Relaxed structures from a DFT study of SiC (P63mc); 4H polytype, in compression along [0001]

They can include metastable forms, forms that only their symmetry keeps from distorting, and reference structures, such as a clean host or a free molecule. Many lattices were held, and may come from another functional.

The crystal (SiC), relaxed in r2SCAN with its compressive strain held at 0.8% and its other strains free:
{"group": "P6_3mc", "cell": {"a": 3.079, "c": 9.993}, "sites": [["C", "2a", 0, 0, 0.1875], ["C", "2b", "1/3", "2/3", 0.4382], ["Si", "2a", 0, 0, 0.4996], ["Si", "2b", "1/3", "2/3", 0.2497]]}

The crystal (SiC), relaxed in r2SCAN with its compressive strain held at 2% and its other strains free:
{"group": "P6_3mc", "cell": {"a": 3.082, "c": 9.872}, "sites": [["C", "2a", 0, 0, 0.1878], ["C", "2b", "1/3", "2/3", 0.4386], ["Si", "2a", 0, 0, 0.4992], ["Si", "2b", "1/3", "2/3", 0.2494]]}

The crystal (SiC), relaxed in r2SCAN with its compressive strain held at 4% and its other strains free:
{"group": "P6_3mc", "cell": {"a": 3.088, "c": 9.67}, "sites": [["C", "2a", 0, 0, 0.1885], ["C", "2b", "1/3", "2/3", 0.4394], ["Si", "2a", 0, 0, 0.4984], ["Si", "2b", "1/3", "2/3", 0.2487]]}

The crystal (SiC), relaxed in r2SCAN with its compressive strain held at 6% and its other strains free:
{"group": "P6_3mc", "cell": {"a": 3.096, "c": 9.469}, "sites": [["C", "2a", 0, 0, 0.1894], ["C", "2b", "1/3", "2/3", 0.4404], ["Si", "2a", 0, 0, 0.4973], ["Si", "2b", "1/3", "2/3", 0.2479]]}

The crystal (SiC), relaxed in r2SCAN with its compressive strain held at 8% and its other strains free:
{"group": "P6_3mc", "cell": {"a": 3.105, "c": 9.268}, "sites": [["C", "2a", 0, 0, 0.1905], ["C", "2b", "1/3", "2/3", 0.4416], ["Si", "2a", 0, 0, 0.496], ["Si", "2b", "1/3", "2/3", 0.247]]}

The crystal (SiC), relaxed in r2SCAN with its compressive strain held at 10% and its other strains free:
{"group": "P6_3mc", "cell": {"a": 3.116, "c": 9.066}, "sites": [["C", "2a", 0, 0, 0.1917], ["C", "2b", "1/3", "2/3", 0.4431], ["Si", "2a", 0, 0, 0.4944], ["Si", "2b", "1/3", "2/3", 0.2458]]}

The crystal (SiC), relaxed in r2SCAN with its compressive strain held at 12% and its other strains free:
{"group": "P6_3mc", "cell": {"a": 3.128, "c": 8.865}, "sites": [["C", "2a", 0, 0, 0.1932], ["C", "2b", "1/3", "2/3", 0.4447], ["Si", "2a", 0, 0, 0.4925], ["Si", "2b", "1/3", "2/3", 0.2447]]}

The crystal (SiC), relaxed in r2SCAN with its compressive strain held at 14% and its other strains free:
{"group": "P6_3mc", "cell": {"a": 3.143, "c": 8.663}, "sites": [["C", "2a", 0, 0, 0.1948], ["C", "2b", "1/3", "2/3", 0.4468], ["Si", "2a", 0, 0, 0.4901], ["Si", "2b", "1/3", "2/3", 0.2433]]}

The crystal (SiC), relaxed in r2SCAN with its compressive strain held at 16% and its other strains free, with forces of up to 0.16 eV/Å left:
{"group": "P6_3mc", "cell": {"a": 3.16, "c": 8.462}, "sites": [["C", "2a", 0, 0, 0.1972], ["C", "2b", "1/3", "2/3", 0.4488], ["Si", "2a", 0, 0, 0.4869], ["Si", "2b", "1/3", "2/3", 0.2421]]}

The crystal (SiC), relaxed in r2SCAN with its compressive strain held at 18% and its other strains free, with forces of up to 0.11 eV/Å left:
{"group": "P6_3mc", "cell": {"a": 3.182, "c": 8.26}, "sites": [["C", "2a", 0, 0, 0.2], ["C", "2b", "1/3", "2/3", 0.4516], ["Si", "2a", 0, 0, 0.483], ["Si", "2b", "1/3", "2/3", 0.2404]]}

The crystal (SiC), relaxed in r2SCAN with its compressive strain held at 20% and its other strains free, with forces of up to 0.21 eV/Å left:
{"group": "P6_3mc", "cell": {"a": 3.207, "c": 8.059}, "sites": [["C", "2a", 0, 0, 0.2037], ["C", "2b", "1/3", "2/3", 0.4546], ["Si", "2a", 0, 0, 0.4782], ["Si", "2b", "1/3", "2/3", 0.2386]]}

The crystal (SiC), relaxed in r2SCAN with its compressive strain held at 22% and its other strains free, with forces of up to 0.23 eV/Å left:
{"group": "P6_3mc", "cell": {"a": 3.234, "c": 7.857}, "sites": [["C", "2a", 0, 0, 0.2078], ["C", "2b", "1/3", "2/3", 0.4584], ["Si", "2a", 0, 0, 0.473], ["Si", "2b", "1/3", "2/3", 0.2358]]}

The crystal (SiC), relaxed in r2SCAN with its compressive strain held at 24% and its other strains free:
{"group": "P6_3mc", "cell": {"a": 3.264, "c": 7.656}, "sites": [["C", "2a", 0, 0, 0.2115], ["C", "2b", "1/3", "2/3", 0.4602], ["Si", "2a", 0, 0, 0.4716], ["Si", "2b", "1/3", "2/3", 0.2317]]}

The crystal (SiC), relaxed in r2SCAN with its compressive strain held at 21% and its other strains free:
{"group": "P6_3mc", "cell": {"a": 3.219, "c": 7.958}, "sites": [["C", "2a", 0, 0, 0.2056], ["C", "2b", "1/3", "2/3", 0.4565], ["Si", "2a", 0, 0, 0.476], ["Si", "2b", "1/3", "2/3", 0.237]]}

The crystal (SiC), relaxed in r2SCAN with its compressive strain held at 21.5% and its other strains free:
{"group": "P6_3mc", "cell": {"a": 3.226, "c": 7.908}, "sites": [["C", "2a", 0, 0, 0.2067], ["C", "2b", "1/3", "2/3", 0.4572], ["Si", "2a", 0, 0, 0.475], ["Si", "2b", "1/3", "2/3", 0.2362]]}

The crystal (SiC), relaxed in r2SCAN with its compressive strain held at 30% and its other strains free, with forces of up to 0.16 eV/Å left:
{"group": "P6_3mc", "cell": {"a": 3.402, "c": 7.051}, "sites": [["C", "2a", 0, 0, 0.2206], ["C", "2b", "1/3", "2/3", 0.4686], ["Si", "2a", 0, 0, 0.4727], ["Si", "2b", "1/3", "2/3", 0.2132]]}

The crystal (SiC), relaxed in r2SCAN with its compressive strain held at 26% and its other strains free:
{"group": "P6_3mc", "cell": {"a": 3.302, "c": 7.454}, "sites": [["C", "2a", 0, 0, 0.2152], ["C", "2b", "1/3", "2/3", 0.4625], ["Si", "2a", 0, 0, 0.4711], ["Si", "2b", "1/3", "2/3", 0.2263]]}

The crystal (SiC), relaxed in r2SCAN with its compressive strain held at 28% and its other strains free:
{"group": "P6_3mc", "cell": {"a": 3.347, "c": 7.253}, "sites": [["C", "2a", 0, 0, 0.2178], ["C", "2b", "1/3", "2/3", 0.4653], ["Si", "2a", 0, 0, 0.4718], ["Si", "2b", "1/3", "2/3", 0.22]]}

The crystal (SiC), relaxed in PBEsol with its compressive strain held at 0.8% and its other strains free:
{"group": "P6_3mc", "cell": {"a": 3.082, "c": 10.001}, "sites": [["C", "2a", 0, 0, 0.1875], ["C", "2b", "1/3", "2/3", 0.4382], ["Si", "2a", 0, 0, 0.4996], ["Si", "2b", "1/3", "2/3", 0.2497]]}

The crystal (SiC), relaxed in PBEsol with its compressive strain held at 2% and its other strains free:
{"group": "P6_3mc", "cell": {"a": 3.086, "c": 9.88}, "sites": [["C", "2a", 0, 0, 0.1879], ["C", "2b", "1/3", "2/3", 0.4386], ["Si", "2a", 0, 0, 0.4991], ["Si", "2b", "1/3", "2/3", 0.2493]]}

The crystal (SiC), relaxed in PBEsol with its compressive strain held at 4% and its other strains free:
{"group": "P6_3mc", "cell": {"a": 3.094, "c": 9.678}, "sites": [["C", "2a", 0, 0, 0.1887], ["C", "2b", "1/3", "2/3", 0.4396], ["Si", "2a", 0, 0, 0.4981], ["Si", "2b", "1/3", "2/3", 0.2485]]}

The crystal (SiC), relaxed in PBEsol with its compressive strain held at 6% and its other strains free:
{"group": "P6_3mc", "cell": {"a": 3.103, "c": 9.477}, "sites": [["C", "2a", 0, 0, 0.1897], ["C", "2b", "1/3", "2/3", 0.4408], ["Si", "2a", 0, 0, 0.4969], ["Si", "2b", "1/3", "2/3", 0.2477]]}

The crystal (SiC), relaxed in PBEsol with its compressive strain held at 8% and its other strains free:
{"group": "P6_3mc", "cell": {"a": 3.113, "c": 9.275}, "sites": [["C", "2a", 0, 0, 0.1908], ["C", "2b", "1/3", "2/3", 0.4421], ["Si", "2a", 0, 0, 0.4955], ["Si", "2b", "1/3", "2/3", 0.2467]]}

The crystal (SiC), relaxed in PBEsol with its compressive strain held at 10% and its other strains free:
{"group": "P6_3mc", "cell": {"a": 3.125, "c": 9.073}, "sites": [["C", "2a", 0, 0, 0.1921], ["C", "2b", "1/3", "2/3", 0.4435], ["Si", "2a", 0, 0, 0.4939], ["Si", "2b", "1/3", "2/3", 0.2455]]}

The crystal (SiC), relaxed in PBEsol with its compressive strain held at 12% and its other strains free:
{"group": "P6_3mc", "cell": {"a": 3.138, "c": 8.872}, "sites": [["C", "2a", 0, 0, 0.1937], ["C", "2b", "1/3", "2/3", 0.4453], ["Si", "2a", 0, 0, 0.4918], ["Si", "2b", "1/3", "2/3", 0.2441]]}

The crystal (SiC), relaxed in PBEsol with its compressive strain held at 14% and its other strains free:
{"group": "P6_3mc", "cell": {"a": 3.154, "c": 8.67}, "sites": [["C", "2a", 0, 0, 0.1956], ["C", "2b", "1/3", "2/3", 0.4474], ["Si", "2a", 0, 0, 0.4893], ["Si", "2b", "1/3", "2/3", 0.2427]]}

The crystal (SiC), relaxed in PBEsol with its compressive strain held at 16% and its other strains free:
{"group": "P6_3mc", "cell": {"a": 3.173, "c": 8.469}, "sites": [["C", "2a", 0, 0, 0.1978], ["C", "2b", "1/3", "2/3", 0.45], ["Si", "2a", 0, 0, 0.4861], ["Si", "2b", "1/3", "2/3", 0.2411]]}

The crystal (SiC), relaxed in PBEsol with its compressive strain held at 18% and its other strains free:
{"group": "P6_3mc", "cell": {"a": 3.195, "c": 8.267}, "sites": [["C", "2a", 0, 0, 0.2009], ["C", "2b", "1/3", "2/3", 0.4529], ["Si", "2a", 0, 0, 0.4821], ["Si", "2b", "1/3", "2/3", 0.2391]]}

The crystal (SiC), relaxed in PBEsol with its compressive strain held at 20% and its other strains free:
{"group": "P6_3mc", "cell": {"a": 3.22, "c": 8.065}, "sites": [["C", "2a", 0, 0, 0.2047], ["C", "2b", "1/3", "2/3", 0.4564], ["Si", "2a", 0, 0, 0.4773], ["Si", "2b", "1/3", "2/3", 0.2366]]}

The crystal (SiC), relaxed in PBEsol with its compressive strain held at 22% and its other strains free, with forces of up to 0.16 eV/Å left:
{"group": "P6_3mc", "cell": {"a": 3.247, "c": 7.864}, "sites": [["C", "2a", 0, 0, 0.2095], ["C", "2b", "1/3", "2/3", 0.4595], ["Si", "2a", 0, 0, 0.4726], ["Si", "2b", "1/3", "2/3", 0.2333]]}

The crystal (SiC), relaxed in PBEsol with its compressive strain held at 24% and its other strains free, with forces of up to 0.10 eV/Å left:
{"group": "P6_3mc", "cell": {"a": 3.282, "c": 7.662}, "sites": [["C", "2a", 0, 0, 0.2141], ["C", "2b", "1/3", "2/3", 0.4615], ["Si", "2a", 0, 0, 0.471], ["Si", "2b", "1/3", "2/3", 0.2284]]}

The crystal (SiC), relaxed in PBEsol with its compressive strain held at 26% and its other strains free:
{"group": "P6_3mc", "cell": {"a": 3.326, "c": 7.46}, "sites": [["C", "2a", 0, 0, 0.2166], ["C", "2b", "1/3", "2/3", 0.4639], ["Si", "2a", 0, 0, 0.4715], ["Si", "2b", "1/3", "2/3", 0.2231]]}

The crystal (SiC), relaxed in PBEsol with its compressive strain held at 28% and its other strains free, with forces of up to 0.21 eV/Å left:
{"group": "P6_3mc", "cell": {"a": 3.366, "c": 7.259}, "sites": [["C", "2a", 0, 0, 0.2195], ["C", "2b", "1/3", "2/3", 0.4669], ["Si", "2a", 0, 0, 0.4719], ["Si", "2b", "1/3", "2/3", 0.2167]]}

The crystal (SiC), relaxed in PBEsol with its compressive strain held at 30% and its other strains free, with forces of up to 0.14 eV/Å left:
{"group": "P6_3mc", "cell": {"a": 3.419, "c": 7.057}, "sites": [["C", "2a", 0, 0, 0.2212], ["C", "2b", "1/3", "2/3", 0.4704], ["Si", "2a", 0, 0, 0.473], ["Si", "2b", "1/3", "2/3", 0.2104]]}

The crystal (SiC), relaxed in PBEsol with its compressive strain held at 23% and its other strains free:
{"group": "P6_3mc", "cell": {"a": 3.264, "c": 7.763}, "sites": [["C", "2a", 0, 0, 0.2116], ["C", "2b", "1/3", "2/3", 0.4603], ["Si", "2a", 0, 0, 0.4722], ["Si", "2b", "1/3", "2/3", 0.2309]]}

The crystal (SiC), relaxed in PBEsol with its compressive strain held at 23.5% and its other strains free:
{"group": "P6_3mc", "cell": {"a": 3.274, "c": 7.712}, "sites": [["C", "2a", 0, 0, 0.2127], ["C", "2b", "1/3", "2/3", 0.4608], ["Si", "2a", 0, 0, 0.4717], ["Si", "2b", "1/3", "2/3", 0.2298]]}

The crystal (SiC), relaxed in RPBE with its compressive strain held at 0.8% and its other strains free:
{"group": "P6_3mc", "cell": {"a": 3.11, "c": 10.091}, "sites": [["C", "2a", 0, 0, 0.1875], ["C", "2b", "1/3", "2/3", 0.4382], ["Si", "2a", 0, 0, 0.4996], ["Si", "2b", "1/3", "2/3", 0.2497]]}

The crystal (SiC), relaxed in RPBE with its compressive strain held at 2% and its other strains free:
{"group": "P6_3mc", "cell": {"a": 3.113, "c": 9.969}, "sites": [["C", "2a", 0, 0, 0.1879], ["C", "2b", "1/3", "2/3", 0.4386], ["Si", "2a", 0, 0, 0.4992], ["Si", "2b", "1/3", "2/3", 0.2494]]}

The crystal (SiC), relaxed in RPBE with its compressive strain held at 4% and its other strains free:
{"group": "P6_3mc", "cell": {"a": 3.12, "c": 9.766}, "sites": [["C", "2a", 0, 0, 0.1886], ["C", "2b", "1/3", "2/3", 0.4394], ["Si", "2a", 0, 0, 0.4983], ["Si", "2b", "1/3", "2/3", 0.2486]]}

The crystal (SiC), relaxed in RPBE with its compressive strain held at 6% and its other strains free:
{"group": "P6_3mc", "cell": {"a": 3.129, "c": 9.562}, "sites": [["C", "2a", 0, 0, 0.1896], ["C", "2b", "1/3", "2/3", 0.4404], ["Si", "2a", 0, 0, 0.4973], ["Si", "2b", "1/3", "2/3", 0.2477]]}

The crystal (SiC), relaxed in RPBE with its compressive strain held at 8% and its other strains free:
{"group": "P6_3mc", "cell": {"a": 3.138, "c": 9.359}, "sites": [["C", "2a", 0, 0, 0.1907], ["C", "2b", "1/3", "2/3", 0.4416], ["Si", "2a", 0, 0, 0.496], ["Si", "2b", "1/3", "2/3", 0.2467]]}

The crystal (SiC), relaxed in RPBE with its compressive strain held at 10% and its other strains free:
{"group": "P6_3mc", "cell": {"a": 3.149, "c": 9.155}, "sites": [["C", "2a", 0, 0, 0.1918], ["C", "2b", "1/3", "2/3", 0.4431], ["Si", "2a", 0, 0, 0.4943], ["Si", "2b", "1/3", "2/3", 0.2458]]}

The crystal (SiC), relaxed in RPBE with its compressive strain held at 12% and its other strains free:
{"group": "P6_3mc", "cell": {"a": 3.162, "c": 8.952}, "sites": [["C", "2a", 0, 0, 0.1933], ["C", "2b", "1/3", "2/3", 0.4449], ["Si", "2a", 0, 0, 0.4923], ["Si", "2b", "1/3", "2/3", 0.2445]]}

The crystal (SiC), relaxed in RPBE with its compressive strain held at 14% and its other strains free:
{"group": "P6_3mc", "cell": {"a": 3.177, "c": 8.748}, "sites": [["C", "2a", 0, 0, 0.1951], ["C", "2b", "1/3", "2/3", 0.4469], ["Si", "2a", 0, 0, 0.4899], ["Si", "2b", "1/3", "2/3", 0.2431]]}

The crystal (SiC), relaxed in RPBE with its compressive strain held at 16% and its other strains free:
{"group": "P6_3mc", "cell": {"a": 3.195, "c": 8.545}, "sites": [["C", "2a", 0, 0, 0.1972], ["C", "2b", "1/3", "2/3", 0.4492], ["Si", "2a", 0, 0, 0.487], ["Si", "2b", "1/3", "2/3", 0.2416]]}

The crystal (SiC), relaxed in RPBE with its compressive strain held at 18% and its other strains free:
{"group": "P6_3mc", "cell": {"a": 3.217, "c": 8.341}, "sites": [["C", "2a", 0, 0, 0.2], ["C", "2b", "1/3", "2/3", 0.452], ["Si", "2a", 0, 0, 0.4833], ["Si", "2b", "1/3", "2/3", 0.2398]]}

The crystal (SiC), relaxed in RPBE with its compressive strain held at 20% and its other strains free:
{"group": "P6_3mc", "cell": {"a": 3.242, "c": 8.138}, "sites": [["C", "2a", 0, 0, 0.2036], ["C", "2b", "1/3", "2/3", 0.4553], ["Si", "2a", 0, 0, 0.4787], ["Si", "2b", "1/3", "2/3", 0.2374]]}

The crystal (SiC), relaxed in RPBE with its compressive strain held at 22% and its other strains free, with forces of up to 0.17 eV/Å left:
{"group": "P6_3mc", "cell": {"a": 3.27, "c": 7.935}, "sites": [["C", "2a", 0, 0, 0.2084], ["C", "2b", "1/3", "2/3", 0.4586], ["Si", "2a", 0, 0, 0.4734], ["Si", "2b", "1/3", "2/3", 0.2346]]}

The crystal (SiC), relaxed in RPBE with its compressive strain held at 24% and its other strains free:
{"group": "P6_3mc", "cell": {"a": 3.308, "c": 7.731}, "sites": [["C", "2a", 0, 0, 0.2128], ["C", "2b", "1/3", "2/3", 0.4605], ["Si", "2a", 0, 0, 0.4718], ["Si", "2b", "1/3", "2/3", 0.2298]]}

The crystal (SiC), relaxed in RPBE with its compressive strain held at 26% and its other strains free:
{"group": "P6_3mc", "cell": {"a": 3.347, "c": 7.528}, "sites": [["C", "2a", 0, 0, 0.2162], ["C", "2b", "1/3", "2/3", 0.463], ["Si", "2a", 0, 0, 0.4717], ["Si", "2b", "1/3", "2/3", 0.2241]]}

The crystal (SiC), relaxed in RPBE with its compressive strain held at 28% and its other strains free:
{"group": "P6_3mc", "cell": {"a": 3.391, "c": 7.324}, "sites": [["C", "2a", 0, 0, 0.2186], ["C", "2b", "1/3", "2/3", 0.4663], ["Si", "2a", 0, 0, 0.472], ["Si", "2b", "1/3", "2/3", 0.2181]]}

The crystal (SiC), relaxed in RPBE with its compressive strain held at 30% and its other strains free:
{"group": "P6_3mc", "cell": {"a": 3.451, "c": 7.121}, "sites": [["C", "2a", 0, 0, 0.2207], ["C", "2b", "1/3", "2/3", 0.4693], ["Si", "2a", 0, 0, 0.4728], ["Si", "2b", "1/3", "2/3", 0.2122]]}
